Relaxed surfaces of Ni3SiB (C2/m)

Miller indices refer to the conventional cell with roughly a = 11.7 Å, b = 2.8 Å, c = 6.1 Å, beta = 95.8°. A slab's termination, or an adsorbate's site, needn't be the most stable one. Unless it was free, the lattice is the bulk crystal's, which may come from another functional.

A (31-1) slab with H added as an adsorbate (8 B, 1 H, 24 Ni and 8 Si atoms), relaxed in RPBE with the first 20 atoms held:
41
Lattice="6.7926 0 0 2.3428 6.9064 0 0 0 21.7789" pbc="T T F"
B 3.342 1.236 6.042
Si 6.84 4.068 6.05
Ni 4.412 6.675 6.16
Ni 5.296 2.057 6.326
Ni 2.262 4.719 6.305
Si 6.728 0.223 6.426
Ni 6.882 6.408 6.398
Ni 1.422 2.234 6.489
B 3.366 2.941 6.564
Ni 4.773 4.43 6.941
Ni 3.243 1.104 8.055
B 4.527 2.664 8.103
Si 7.967 5.377 8.222
Ni 3.411 6.07 8.448
Ni 6.53 3.353 8.496
Ni 5.708 0.782 8.652
Ni 2.565 3.532 8.651
Si 1.13 1.517 8.767
B 4.554 4.275 8.952
Ni 5.916 5.788 9.136
Ni 4.429 2.487 10.144
B 5.789 4.003 10.325
Si 2.421 6.766 10.5
Ni 2.301 0.595 10.627
Ni 7.779 4.745 10.616
Ni 3.828 4.934 10.78
Ni 6.92 2.202 10.853
Si 2.364 2.912 11.03
B 5.837 5.62 11.172
Ni 4.766 0.269 11.264
Ni 5.605 3.853 12.33
B 6.995 5.364 12.698
Ni 2.185 6.047 12.748
Si 1.29 1.18 12.849
Ni 3.472 1.926 12.804
Ni 5.039 6.228 12.928
Ni 1.317 3.584 12.977
Ni 5.95 1.598 13.193
Si 3.53 4.236 13.204
B 4.685 0.095 13.322
H 4.951 0.818 14.366

A (31-1) slab with H added as an adsorbate (8 B, 1 H, 24 Ni and 8 Si atoms), relaxed in RPBE with the first 20 atoms held:
41
Lattice="6.7926 0 0 2.3428 6.9064 0 0 0 21.7789" pbc="T T F"
B 3.342 1.236 6.042
Si 6.84 4.068 6.05
Ni 4.412 6.675 6.16
Ni 5.296 2.057 6.326
Ni 2.262 4.719 6.305
Si 6.728 0.223 6.426
Ni 6.882 6.408 6.398
Ni 1.422 2.234 6.489
B 3.366 2.941 6.564
Ni 4.773 4.43 6.941
Ni 3.243 1.104 8.055
B 4.527 2.664 8.103
Si 7.967 5.377 8.222
Ni 3.411 6.07 8.448
Ni 6.53 3.353 8.496
Ni 5.708 0.782 8.652
Ni 2.565 3.532 8.651
Si 1.13 1.517 8.767
B 4.554 4.275 8.952
Ni 5.916 5.788 9.136
Ni 4.425 2.496 10.148
B 5.791 4.006 10.327
Si 2.423 6.756 10.504
Ni 2.3 0.589 10.614
Ni 7.783 4.746 10.653
Ni 6.932 2.201 10.809
Ni 3.824 4.924 10.805
Si 2.369 2.898 11.064
Ni 4.77 0.29 11.229
B 5.833 5.613 11.182
Ni 5.571 3.851 12.379
B 6.976 5.381 12.676
Si 1.288 1.122 12.819
Ni 2.12 6.057 12.795
Ni 3.46 1.879 12.887
Ni 5.045 6.233 12.948
Ni 1.243 3.543 13.017
B 4.648 0.152 13.245
Ni 5.967 1.603 13.194
Si 3.465 4.222 13.218
H 6.373 3.151 13.692

A (31-1) slab with H added as an adsorbate (8 B, 1 H, 24 Ni and 8 Si atoms), relaxed in RPBE with the first 20 atoms held:
41
Lattice="6.7926 0 0 2.3428 6.9064 0 0 0 21.7789" pbc="T T F"
B 3.342 1.236 6.042
Si 6.84 4.068 6.05
Ni 4.412 6.675 6.16
Ni 5.296 2.057 6.326
Ni 2.262 4.719 6.305
Si 6.728 0.223 6.426
Ni 6.882 6.408 6.398
Ni 1.422 2.234 6.489
B 3.366 2.941 6.564
Ni 4.773 4.43 6.941
Ni 3.243 1.104 8.055
B 4.527 2.664 8.103
Si 7.967 5.377 8.222
Ni 3.411 6.07 8.448
Ni 6.53 3.353 8.496
Ni 5.708 0.782 8.652
Ni 2.565 3.532 8.651
Si 1.13 1.517 8.767
B 4.554 4.275 8.952
Ni 5.916 5.788 9.136
Ni 4.432 2.492 10.138
B 5.794 3.999 10.33
Si 2.415 6.769 10.505
Ni 2.29 0.592 10.621
Ni 7.784 4.741 10.639
Ni 6.939 2.218 10.834
Ni 3.816 4.927 10.794
Si 2.392 2.895 11.065
Ni 4.748 0.276 11.217
B 5.824 5.608 11.177
Ni 5.546 3.854 12.37
B 6.972 5.343 12.691
Si 1.301 1.184 12.836
Ni 2.102 6.099 12.788
Ni 3.496 1.926 12.947
Ni 5.053 6.257 12.947
Ni 1.303 3.583 12.987
B 4.653 0.125 13.24
Ni 5.946 1.578 13.154
Si 3.456 4.335 13.211
H 4.953 2.751 13.657

A (31-1) slab with H added as an adsorbate (8 B, 1 H, 24 Ni and 8 Si atoms), relaxed in RPBE with the first 20 atoms held:
41
Lattice="6.7926 0 0 2.3428 6.9064 0 0 0 21.7789" pbc="T T F"
B 3.342 1.236 6.042
Si 6.84 4.068 6.05
Ni 4.412 6.675 6.16
Ni 5.296 2.057 6.326
Ni 2.262 4.719 6.305
Si 6.728 0.223 6.426
Ni 6.882 6.408 6.398
Ni 1.422 2.234 6.489
B 3.366 2.941 6.564
Ni 4.773 4.43 6.941
Ni 3.243 1.104 8.055
B 4.527 2.664 8.103
Si 7.967 5.377 8.222
Ni 3.411 6.07 8.448
Ni 6.53 3.353 8.496
Ni 5.708 0.782 8.652
Ni 2.565 3.532 8.651
Si 1.13 1.517 8.767
B 4.554 4.275 8.952
Ni 5.916 5.788 9.136
Ni 4.432 2.488 10.136
B 5.786 3.998 10.333
Si 2.433 6.755 10.509
Ni 2.3 0.595 10.621
Ni 7.781 4.741 10.606
Ni 6.93 2.21 10.835
Ni 3.825 4.923 10.78
Si 2.386 2.911 11.043
Ni 4.768 0.26 11.207
B 5.83 5.603 11.179
Ni 5.567 3.856 12.353
B 7.004 5.327 12.712
Ni 3.503 1.899 12.825
Ni 2.162 6.042 12.768
Si 1.311 1.166 12.862
Ni 1.345 3.568 12.946
Ni 5.082 6.241 12.931
Ni 5.956 1.604 13.125
B 4.694 0.133 13.216
Si 3.562 4.214 13.56
H 3.727 4.359 15.059

A (31-1) slab with O added as an adsorbate (8 B, 24 Ni, 1 O and 8 Si atoms), relaxed in RPBE with the first 20 atoms held:
41
Lattice="6.7926 0 0 2.3428 6.9064 0 0 0 21.7789" pbc="T T F"
B 3.342 1.236 6.042
Si 6.84 4.068 6.05
Ni 4.412 6.675 6.16
Ni 5.296 2.057 6.326
Ni 2.262 4.719 6.305
Si 6.728 0.223 6.426
Ni 6.882 6.408 6.398
Ni 1.422 2.234 6.489
B 3.366 2.941 6.564
Ni 4.773 4.43 6.941
Ni 3.243 1.104 8.055
B 4.527 2.664 8.103
Si 7.967 5.377 8.222
Ni 3.411 6.07 8.448
Ni 6.53 3.353 8.496
Ni 5.708 0.782 8.652
Ni 2.565 3.532 8.651
Si 1.13 1.517 8.767
B 4.554 4.275 8.952
Ni 5.916 5.788 9.136
Ni 4.439 2.477 10.14
B 5.793 4.006 10.321
Si 2.403 6.783 10.518
Ni 2.314 0.598 10.626
Ni 7.784 4.753 10.63
Ni 3.81 4.93 10.749
Ni 6.939 2.21 10.849
Si 2.39 2.918 11.052
B 5.829 5.63 11.172
Ni 4.754 0.267 11.363
Ni 5.581 3.846 12.313
B 6.96 5.362 12.679
Si 1.288 1.181 12.809
Ni 2.166 6.043 12.757
Ni 3.455 1.962 12.854
Ni 4.95 6.186 12.903
Ni 1.293 3.587 12.987
Ni 5.979 1.624 13.169
Si 3.505 4.261 13.208
B 7.014 6.867 13.543
O 4.683 0.902 14.483

A (31-1) slab with O added as an adsorbate (8 B, 24 Ni, 1 O and 8 Si atoms), relaxed in RPBE with the first 20 atoms held:
41
Lattice="6.7926 0 0 2.3428 6.9064 0 0 0 21.7789" pbc="T T F"
B 3.342 1.236 6.042
Si 6.84 4.068 6.05
Ni 4.412 6.675 6.16
Ni 5.296 2.057 6.326
Ni 2.262 4.719 6.305
Si 6.728 0.223 6.426
Ni 6.882 6.408 6.398
Ni 1.422 2.234 6.489
B 3.366 2.941 6.564
Ni 4.773 4.43 6.941
Ni 3.243 1.104 8.055
B 4.527 2.664 8.103
Si 7.967 5.377 8.222
Ni 3.411 6.07 8.448
Ni 6.53 3.353 8.496
Ni 5.708 0.782 8.652
Ni 2.565 3.532 8.651
Si 1.13 1.517 8.767
B 4.554 4.275 8.952
Ni 5.916 5.788 9.136
Ni 4.445 2.477 10.146
B 5.806 4.023 10.328
Si 2.377 6.781 10.515
Ni 2.289 0.585 10.636
Ni 7.796 4.771 10.588
Ni 6.94 2.226 10.806
Ni 3.81 4.926 10.757
Si 2.37 2.915 11.001
B 5.806 5.631 11.212
Ni 4.714 0.226 11.419
Ni 5.585 3.861 12.316
Ni 2.148 6.03 12.718
Si 1.251 1.161 12.835
Ni 3.445 1.937 12.832
Ni 4.8 6.167 12.901
Ni 1.286 3.528 12.957
Ni 5.932 1.66 13.111
B 6.945 5.231 13.069
Si 3.483 4.219 13.211
B 4.642 0.292 13.492
O 6.601 6.072 14.237

A (31-1) slab (8 B, 24 Ni and 8 Si atoms), relaxed in RPBE with the first 20 atoms held:
40
Lattice="6.7926 0 0 2.3428 6.9064 0 0 0 21.7789" pbc="T T F"
B 3.342 1.236 6.042
Si 6.84 4.068 6.05
Ni 4.412 6.675 6.16
Ni 5.296 2.057 6.326
Ni 2.262 4.719 6.305
Si 6.728 0.223 6.426
Ni 6.882 6.408 6.398
Ni 1.422 2.234 6.489
B 3.366 2.941 6.564
Ni 4.773 4.43 6.941
Ni 3.243 1.104 8.055
B 4.527 2.664 8.103
Si 7.967 5.377 8.222
Ni 3.411 6.07 8.448
Ni 6.53 3.353 8.496
Ni 5.708 0.782 8.652
Ni 2.565 3.532 8.651
Si 1.13 1.517 8.767
B 4.554 4.275 8.952
Ni 5.916 5.788 9.136
Ni 4.431 2.492 10.144
B 5.794 4.006 10.327
Si 2.424 6.763 10.512
Ni 2.296 0.593 10.627
Ni 7.784 4.747 10.626
Ni 6.936 2.21 10.83
Ni 3.817 4.928 10.784
Si 2.381 2.904 11.058
Ni 4.761 0.271 11.225
B 5.82 5.619 11.177
Ni 5.576 3.85 12.339
B 6.979 5.338 12.723
Ni 2.131 6.041 12.79
Si 1.272 1.149 12.854
Ni 3.462 1.87 12.882
Ni 1.293 3.561 12.978
Ni 5.043 6.221 12.953
Ni 5.931 1.603 13.121
B 4.657 0.135 13.235
Si 3.508 4.208 13.232

A (31-1) slab with Ni2Si6 beyond the crystal's formula (18 B, 56 Ni and 24 Si atoms), relaxed in r2SCAN:
98
Lattice="7.1581 0 0 2.8951 12.652 0 0 0 26.4442" pbc="T T F"
B 6.815 9.163 8.54
Si 5.329 0.465 8.593
Si 3.244 6.831 8.605
Si 7.237 3.483 8.849
Si 4.946 9.861 8.801
Ni 3.205 1.253 8.931
Ni 4.59 5.036 8.862
Ni 5.453 7.603 8.938
Ni 8.14 7.628 8.886
Ni 9.626 11.34 8.857
Ni 7.419 1.237 9.002
Si 6.83 5.792 8.979
Ni 6.935 11.262 8.957
Si 4.666 12.2 8.985
Ni 1.971 5.039 9.061
B 8.32 9.725 9.145
B 3.303 3.464 9.221
Ni 5.201 2.611 9.416
Ni 3.045 8.927 9.47
Ni 1.623 2.979 10.427
B 3.451 2.249 10.582
B 8.447 8.576 10.626
Ni 6.588 9.315 10.613
Si 4.892 6.24 10.752
Si 9.908 12.537 10.781
Ni 6.265 4.359 10.939
Ni 4.718 0.605 11.033
Ni 2.56 6.933 11.029
Ni 4.135 10.688 10.955
Ni 2.036 0.58 11.161
Ni 3.654 4.369 11.179
Ni 7.078 6.873 11.159
Ni 8.664 10.674 11.167
Si 1.323 5.028 11.3
Si 6.344 11.4 11.304
B 4.958 2.749 11.456
B 2.794 9.066 11.497
Ni 6.814 1.966 11.611
Ni 4.645 8.277 11.625
Ni 3.228 2.292 12.597
Ni 8.233 8.607 12.644
B 5.076 1.532 12.823
B 2.917 7.845 12.838
Si 6.565 5.535 12.961
Si 4.445 11.86 12.97
Ni 7.958 3.67 13.111
Ni 4.226 6.22 13.137
Ni 5.816 9.979 13.105
Ni 9.261 12.536 13.116
Ni 5.324 3.654 13.307
Ni 1.592 6.205 13.333
Ni 3.183 9.99 13.328
Ni 6.628 12.547 13.339
Si 2.984 4.34 13.483
Si 8 10.666 13.474
B 6.632 2.029 13.606
B 4.474 8.342 13.621
Ni 1.317 1.267 13.8
Ni 6.322 7.582 13.847
Ni 4.904 1.598 14.819
Ni 2.736 7.908 14.833
B 6.755 0.809 14.948
B 4.592 7.125 14.989
Si 8.227 4.846 15.144
Si 6.101 11.126 15.141
Ni 2.471 3.001 15.286
Ni 5.895 5.506 15.265
Ni 7.513 9.294 15.283
Ni 3.781 11.852 15.277
Ni 6.989 2.941 15.415
Ni 4.831 9.269 15.411
Ni 3.285 5.515 15.506
Ni 8.309 11.838 15.489
Si 4.657 3.634 15.692
Si 2.537 9.989 15.663
Ni 2.962 0.559 15.831
B 1.102 1.298 15.818
B 6.098 7.626 15.862
Ni 7.926 6.895 16.017
Ni 6.504 0.947 16.974
Ni 4.349 7.264 17.028
B 6.246 6.411 17.223
B 1.23 0.15 17.299
Ni 7.579 4.835 17.383
Ni 2.131 8.637 17.442
Ni 4.097 2.271 17.507
Si 2.719 4.082 17.465
Ni 6.345 8.621 17.513
Si 7.779 10.326 17.459
Ni 5.509 11.264 17.487
Si 4.603 0.013 17.643
Ni 1.409 2.247 17.559
Ni 4.96 4.839 17.582
Si 2.313 6.391 17.595
Ni 2.819 11.186 17.587
Si 6.305 3.043 17.84
B 2.735 0.711 17.904
Si 4.221 9.409 17.851

A (31-1) slab with BNiSi3 beyond the crystal's formula (20 B, 58 Ni and 22 Si atoms), relaxed in r2SCAN:
100
Lattice="6.6754 0 0 -2.1043 13.5667 0 0 0 26.4442" pbc="T T F"
B 0.159 9.433 8.547
B 4.48 2.524 8.575
Si 1.226 5.264 8.608
Si 3.523 12.112 8.606
Ni 3.219 1.1 8.749
Ni 3.374 6.004 8.832
Si -1.075 7.867 8.805
Ni -0.277 3.372 8.891
Ni 1.2 7.607 8.931
Ni 2.053 10.17 8.883
Ni -0.988 12.746 8.859
Ni 5.651 0.841 8.968
Si 1.123 1.553 8.991
Ni 2.582 3.52 9.035
Si 3.33 8.351 8.972
Ni 4.868 10.24 9.018
B 4.48 4.219 9.114
B 0.126 11.041 9.12
Ni -0.833 5.738 9.449
Ni 1.508 12.503 9.509
Ni 4.361 2.425 10.571
B 5.619 3.963 10.623
Ni -0.047 9.23 10.613
B 1.248 10.75 10.63
Si 2.322 6.624 10.736
Si -2.052 13.412 10.738
Ni 4.532 7.33 10.948
Ni 2.251 0.534 10.999
Ni 0.912 4.647 11.006
Ni 3.218 11.425 11.025
Ni 3.697 4.833 11.137
Ni 0.113 2.116 11.182
Ni 2.397 8.897 11.163
Ni -0.675 11.631 11.181
Si 2.294 2.85 11.283
Si 4.579 9.646 11.313
B 5.635 5.552 11.481
B 1.266 12.344 11.49
Ni 4.717 0.262 11.631
Ni 0.31 7.049 11.611
Ni 5.527 3.781 12.63
Ni 1.162 10.568 12.645
B 0.159 5.28 12.824
B 2.476 12.072 12.838
Si 1.259 1.212 12.979
Si 3.52 7.99 12.969
Ni 3.462 1.919 13.115
Ni 2.125 5.999 13.11
Ni -0.936 8.697 13.108
Ni 4.446 12.789 13.126
Ni 1.295 3.5 13.329
Ni 4.883 6.197 13.318
Ni 3.589 10.289 13.336
Ni 0.528 12.987 13.334
Si 3.498 4.207 13.465
Si -0.868 10.996 13.475
B 4.598 0.14 13.621
B 0.177 6.914 13.606
Ni 5.905 1.638 13.814
Ni 1.491 8.418 13.8
Ni 0.04 5.157 14.813
Ni 2.342 11.937 14.833
B 1.387 6.642 14.954
B 3.693 13.434 14.964
Si 4.749 9.34 15.131
Si 2.463 2.569 15.161
Ni 1.06 0.586 15.307
Ni 4.644 3.303 15.262
Ni 3.328 7.355 15.263
Ni 0.255 10.089 15.281
Ni 3.845 0.772 15.438
Ni 2.506 4.885 15.445
Ni -0.565 7.561 15.419
Ni 4.796 11.656 15.496
Si 4.705 5.574 15.706
Si 0.33 12.362 15.708
B 5.814 1.456 15.821
B 1.405 8.236 15.814
Ni 2.7 9.756 15.831
Ni 0.396 2.994 15.873
Ni 1.145 6.483 16.935
Ni 3.485 13.248 16.996
B 0.277 1.2 17.331
B 2.527 7.945 17.324
Ni 2.175 1.899 17.41
Ni 4.461 8.746 17.427
Si 3.634 3.866 17.454
Ni 5.781 4.578 17.476
Si -0.677 10.634 17.472
Ni 1.452 11.379 17.513
Ni 5.034 2.047 17.553
Ni 3.641 6.24 17.585
Ni 0.599 8.816 17.561
Si 3.728 11.119 17.639
Ni -0.721 12.982 17.613
Ni 1.538 4.32 17.695
Si 3.531 0.155 17.836
Si -0.87 6.874 17.838
B 0.277 2.895 17.869
B 2.494 9.553 17.897

A (31-1) slab with Ni4Si4 beyond the crystal's formula (8 B, 28 Ni and 12 Si atoms), relaxed in r2SCAN:
48
Lattice="6.6754 0 0 2.2856 6.7834 0 0 0 26.4442" pbc="T T F"
Si 7.91 5.19 8.578
Si 3.372 1.152 8.868
Ni 6.485 3.404 8.932
Ni 3.364 5.917 8.886
Ni 5.575 0.631 9.019
Si 1.012 1.503 8.999
Ni 2.538 3.414 9.028
B 4.445 4.203 9.22
Ni 5.849 5.737 9.415
Ni 4.358 2.472 10.428
B 5.646 3.968 10.588
Si 2.34 6.603 10.798
Ni 2.26 0.535 10.946
Ni 7.597 4.651 11.038
Ni 6.783 2.111 11.153
Ni 3.707 4.834 11.195
Si 2.315 2.853 11.292
B 5.657 5.559 11.458
Ni 4.7 0.288 11.624
Ni 5.535 3.776 12.605
B 6.844 5.284 12.828
Si 1.239 1.213 12.956
Ni 3.456 1.928 13.106
Ni 2.129 5.991 13.145
Ni 1.301 3.492 13.338
Ni 4.914 6.212 13.299
Si 3.518 4.207 13.488
B 4.588 0.135 13.616
Ni 5.897 1.644 13.839
Ni 6.733 5.131 14.82
B 8.061 6.644 14.986
Ni 1.05 0.585 15.249
Si 2.442 2.566 15.152
Ni 4.65 3.308 15.291
Ni 3.835 0.768 15.406
Ni 2.497 4.884 15.498
Si 4.703 5.599 15.646
B 5.786 1.452 15.856
Ni 7.074 2.947 16.016
Ni 7.869 6.465 17.029
B 6.987 1.217 17.224
Ni 2.219 2.005 17.416
Si 3.745 3.916 17.445
Ni 5.858 4.788 17.425
Ni 4.948 2.015 17.513
Si 8.06 4.267 17.576
Ni 3.678 6.286 17.559
Si 3.522 0.229 17.866

A (31-1) slab with Ni4Si4 beyond the crystal's formula (18 B, 58 Ni and 22 Si atoms), relaxed in r2SCAN:
98
Lattice="6.6754 0 0 -2.1043 13.5667 0 0 0 26.4442" pbc="T T F"
B 4.484 2.508 8.583
Si 1.231 5.194 8.571
Si 3.488 12.091 8.606
Ni 3.223 1.086 8.767
Ni -0.269 3.341 8.892
Ni 3.376 5.966 8.853
Si -1.049 7.931 8.854
Ni 2.084 10.212 8.935
Ni -1.015 12.702 8.886
Ni 5.644 0.821 8.98
Si 1.12 1.513 9
Ni 2.591 3.49 9.039
Ni 1.167 7.42 8.991
Si 3.275 8.32 8.976
Ni 4.792 10.235 9.046
B 4.489 4.204 9.107
B 0.047 11.004 9.232
Ni -0.815 5.731 9.42
Ni 1.455 12.48 9.504
Ni -0.044 9.254 10.402
Ni 4.367 2.419 10.576
B 5.631 3.961 10.61
B 1.252 10.73 10.617
Si 2.338 6.605 10.762
Si -2.072 13.397 10.76
Ni 4.538 7.319 10.937
Ni 2.236 0.52 11.002
Ni 0.918 4.637 11
Ni 3.711 4.819 11.148
Ni 2.381 8.897 11.148
Ni 3.2 11.428 11.062
Ni 0.111 2.105 11.186
Ni -0.7 11.613 11.207
Si 2.294 2.833 11.284
Si 4.594 9.636 11.291
B 5.655 5.559 11.453
B 1.25 12.331 11.492
Ni 4.696 0.255 11.646
Ni 0.31 7.067 11.596
Ni 5.544 3.787 12.62
Ni 1.136 10.554 12.627
B 0.179 5.288 12.811
Si 3.53 7.995 12.946
B 2.448 12.059 12.853
Si 1.243 1.209 12.982
Ni 3.452 1.916 13.121
Ni 2.136 6.002 13.099
Ni -0.932 8.712 13.098
Ni 4.416 12.776 13.162
Ni 1.305 3.504 13.324
Ni 4.912 6.21 13.282
Ni 3.585 10.274 13.346
Ni 0.516 12.984 13.345
Si 3.514 4.21 13.462
Si -0.877 10.991 13.498
B 4.578 0.131 13.633
B 0.204 6.927 13.591
Ni 5.889 1.632 13.824
Ni 1.516 8.432 13.817
Ni 0.061 5.164 14.799
Ni 2.343 11.919 14.848
B 1.403 6.655 14.952
B 3.673 13.427 14.992
Si 2.463 2.586 15.16
Ni 3.352 7.372 15.237
Si 4.734 9.35 15.153
Ni 1.046 0.6 15.296
Ni 4.646 3.315 15.259
Ni 0.272 10.089 15.296
Ni 3.839 0.782 15.444
Ni 2.521 4.899 15.443
Ni -0.547 7.558 15.382
Ni 4.79 11.667 15.507
Si 4.724 5.589 15.684
Si 0.314 12.381 15.682
B 5.802 1.458 15.835
B 1.401 8.256 15.827
Ni 0.39 3 15.868
Ni 2.697 9.732 16.042
Ni 1.197 6.506 16.941
Ni 3.467 13.255 17.025
B 2.606 7.982 17.212
B 0.268 1.215 17.337
Ni 2.166 1.929 17.405
Si 3.637 3.906 17.444
Ni 4.536 8.751 17.399
Ni 5.788 4.598 17.464
Ni 0.568 8.774 17.509
Si -0.622 10.665 17.468
Ni 1.486 11.565 17.453
Ni 5.026 2.078 17.552
Ni 3.668 6.284 17.558
Si 3.702 11.055 17.59
Ni -0.724 13.02 17.591
Ni 1.534 4.333 17.677
Si -0.835 6.894 17.838
Si 3.526 0.226 17.873
B 0.273 2.912 17.861

A (31-1) slab with B3NiSi beyond the crystal's formula (22 B, 58 Ni and 20 Si atoms), relaxed in r2SCAN:
100
Lattice="7.1581 0 0 2.8951 12.652 0 0 0 26.1617" pbc="T T F"
B 5.021 9.889 8.436
Si 3.724 1.247 8.465
B 7.189 3.625 8.499
Si 8.712 7.564 8.455
Ni 3.279 10.661 8.614
Ni 2.837 5.745 8.719
Ni 7.949 12.065 8.704
Si 0.136 0.164 8.839
Ni 1.44 2.052 8.762
Si 5.105 6.339 8.836
Ni 3.784 8.232 8.794
Ni 6.404 8.312 8.75
Ni 5.894 2.075 8.881
Ni 7.363 5.665 8.89
B 6.637 10.438 8.947
Ni 5.378 12.04 8.901
B 1.623 4.121 9.005
B 5.648 4.172 9.042
Ni 3.632 3.374 9.296
Ni 8.464 9.608 9.323
Ni 4.9 9.974 10.419
B 1.819 2.984 10.464
B 6.755 9.263 10.471
Si 5.356 0.591 10.596
Ni 7.103 3.689 10.56
Si 3.233 6.928 10.605
Ni 4.658 5.036 10.794
Ni 9.593 11.388 10.837
Ni 3.032 1.322 10.86
Ni 8.053 7.635 10.873
Ni 0.378 1.262 11.032
Ni 5.401 7.567 11.018
Ni 6.968 11.376 11.006
Ni 2.022 5.057 11.058
Si 4.654 12.076 11.134
Si 6.837 5.775 11.202
B 3.309 3.441 11.33
B 8.284 9.772 11.318
Ni 5.136 2.628 11.493
Ni 2.967 8.973 11.484
Ni 1.576 2.975 12.493
Ni 6.571 9.309 12.483
B 3.411 2.208 12.688
B 8.418 8.552 12.679
Si 4.896 6.23 12.816
Si 9.936 12.549 12.829
Ni 4.716 0.583 12.987
Ni 6.286 4.346 12.974
Ni 2.563 6.914 12.996
Ni 4.148 10.688 12.976
Ni 2.074 0.575 13.185
Ni 3.659 4.349 13.166
Ni 7.094 6.918 13.187
Ni 8.664 10.68 13.175
Si 1.326 5.033 13.345
Si 6.34 11.366 13.332
B 4.963 2.711 13.483
B 2.812 9.055 13.474
Ni 6.809 1.954 13.679
Ni 4.647 8.288 13.668
Ni 3.255 2.291 14.678
Ni 8.244 8.635 14.668
B 5.097 1.492 14.844
B 2.913 7.822 14.832
Si 6.543 5.488 14.959
Si 4.463 11.839 15.028
Ni 7.979 3.696 15.143
Ni 4.201 6.206 15.104
Ni 5.845 10.001 15.13
Ni 9.307 12.539 15.156
Ni 5.328 3.628 15.288
Ni 3.191 9.942 15.302
Ni 6.682 12.527 15.324
Ni 1.564 6.228 15.368
Si 2.989 4.335 15.557
Ni 6.277 7.574 15.601
Si 8.025 10.672 15.566
Ni 1.322 1.289 15.742
B 6.625 2 15.691
B 4.403 8.279 15.698
Ni 4.916 1.655 16.839
Ni 2.59 7.889 16.865
B 7.733 7.091 17.12
B 6.743 0.825 17.214
B 4.6 7.142 17.156
Si 8.275 4.925 17.326
Ni 6.018 5.598 17.272
Ni 7.486 9.188 17.281
Si 6.087 11.1 17.322
Ni 3.739 11.875 17.261
Ni 2.439 3.032 17.368
Ni 6.976 2.951 17.411
Ni 3.386 5.518 17.442
Ni 4.782 9.211 17.4
Ni 2.943 0.602 17.548
Ni 8.327 11.85 17.458
B 1.201 1.374 17.726
Si 4.669 3.699 17.707
B 6.191 7.638 17.663
Si 2.498 10.016 17.696

A (31-1) slab with Ni4Si4 beyond the crystal's formula (18 B, 58 Ni and 22 Si atoms), relaxed in r2SCAN:
98
Lattice="7.1581 0 0 2.8951 12.652 0 0 0 26.4442" pbc="T T F"
Si 5.349 0.494 8.589
Si 3.266 6.88 8.592
B 6.688 9.228 8.585
Ni 4.932 9.973 8.771
Ni 3.179 1.258 8.943
Si 7.23 3.488 8.861
Ni 4.576 5.031 8.873
Ni 5.444 7.583 8.948
Ni 8.092 7.679 8.885
Ni 9.61 11.344 8.866
Ni 0.3 1.245 9.025
Si 6.819 5.807 8.986
Ni 7.024 11.309 9.036
Si 4.679 12.124 8.991
Ni 1.962 5.073 9.067
B 8.314 9.749 9.098
B 3.29 3.475 9.226
Ni 5.191 2.619 9.418
Ni 2.982 8.911 9.49
Ni 1.618 2.999 10.435
B 3.439 2.253 10.584
B 8.422 8.573 10.634
Ni 6.564 9.291 10.574
Si 4.879 6.248 10.75
Si 9.903 12.535 10.772
Ni 6.262 4.36 10.945
Ni 4.704 0.613 11.023
Ni 2.548 6.946 11.039
Ni 4.098 10.689 10.992
Ni 2.024 0.596 11.165
Ni 3.65 4.374 11.189
Ni 7.064 6.882 11.169
Ni 8.627 10.677 11.167
Si 1.315 5.045 11.304
Si 6.307 11.396 11.274
B 4.95 2.75 11.454
B 2.789 9.073 11.482
Ni 6.804 1.962 11.61
Ni 4.631 8.279 11.638
Ni 3.228 2.293 12.603
Ni 8.233 8.612 12.638
B 5.072 1.53 12.818
B 2.916 7.847 12.844
Si 6.563 5.533 12.962
Si 4.444 11.859 12.965
Ni 7.959 3.665 13.105
Ni 4.225 6.222 13.147
Ni 5.814 9.99 13.115
Ni 9.266 12.546 13.119
Ni 5.325 3.652 13.297
Ni 1.59 6.209 13.339
Ni 3.179 9.981 13.325
Ni 6.631 12.536 13.33
Si 2.987 4.341 13.482
Si 8 10.667 13.479
B 6.633 2.027 13.6
B 4.478 8.344 13.627
Ni 1.317 1.262 13.806
Ni 6.322 7.582 13.841
Ni 4.919 1.595 14.806
Ni 2.745 7.913 14.834
B 6.76 0.802 14.962
B 4.6 7.125 14.991
Si 8.235 4.829 15.14
Si 6.138 11.131 15.17
Ni 2.486 2.992 15.275
Ni 5.9 5.5 15.255
Ni 7.526 9.279 15.279
Ni 3.817 11.849 15.277
Ni 7.001 2.929 15.405
Ni 4.845 9.261 15.421
Ni 3.287 5.515 15.5
Ni 8.347 11.837 15.452
Si 4.67 3.626 15.694
Si 2.542 9.991 15.672
B 1.127 1.301 15.811
Ni 2.986 0.583 15.87
B 6.11 7.621 15.86
Ni 7.931 6.875 16.01
Ni 6.567 0.964 16.954
Ni 4.358 7.255 17.026
B 6.26 6.399 17.218
B 1.236 0.125 17.346
Ni 7.588 4.802 17.377
Ni 2.092 8.63 17.419
Ni 5.42 11.217 17.408
Ni 4.106 2.291 17.497
Si 2.731 4.067 17.458
Ni 6.371 8.616 17.501
Si 7.765 10.402 17.453
Ni 1.458 2.195 17.559
Ni 4.974 4.843 17.571
Si 2.32 6.387 17.583
Ni 2.835 11.182 17.578
Ni 7.513 12.553 17.674
B 2.862 0.646 17.859
Si 6.283 2.994 17.852
Si 4.2 9.38 17.856
